Relaxed crystal structures

LiBeBN2 (Cmme), relaxed in r2SCAN:
{"group": "Cmme", "cell": {"a": 4.654, "b": 8.735, "c": 4.862}, "sites": [["Be", "4a", 0.25, 0, 0], ["Li", "4b", 0.25, 0, 0.5], ["B", "4g", 0, 0.25, 0.2062], ["N", "8m", 0, 0.0976, 0.2044]]}

LiBeBN2 (I-4m2), relaxed in r2SCAN:
{"group": "I-4m2", "cell": {"a": 3.085, "c": 9.029}, "sites": [["Be", "2c", 0, 0.5, 0.25], ["Li", "2b", 0, 0, 0.5], ["B", "2a", 0, 0, 0], ["N", "4e", 0, 0, 0.1461]]}

LiBeBN2 (I-4m2), relaxed in r2SCAN:
{"group": "I-4m2", "cell": {"a": 3.277, "c": 8.767}, "sites": [["Be", "2c", 0, 0.5, 0.25], ["Li", "2d", 0, 0.5, 0.75], ["B", "2a", 0, 0, 0], ["N", "4e", 0, 0, 0.1518]]}

Li4BeB2N4 (P2), relaxed in r2SCAN:
{"group": "P2", "cell": {"a": 4.895, "b": 4.937, "c": 4.657, "beta": 110.32}, "sites": [["Be", "1b", 0, 0.25, 0.5], ["Li", "1b", 0, 0.7398, 0.5], ["Li", "1d", 0.5, 0.2405, 0.5], ["Li", "1d", 0.5, 0.7152, 0.5], ["Li", "1a", 0, 1.0366, 0], ["B", "1c", 0.5, 0.0319, 0], ["B", "1a", 0, 0.4812, 0], ["N", "2e", 0.724, 0.0257, 0.266], ["N", "2e", 0.157, 0.4589, 0.2954]]}

LiBeBN2 (Cccm), relaxed in r2SCAN:
{"group": "Cccm", "cell": {"a": 8.661, "b": 4.849, "c": 4.647}, "sites": [["Be", "4a", 0, 0, 0.25], ["Li", "4b", 0, 0.5, 0.25], ["B", "4e", 0.25, 0.25, 0], ["N", "8l", 0.0987, 0.2038, 0]]}
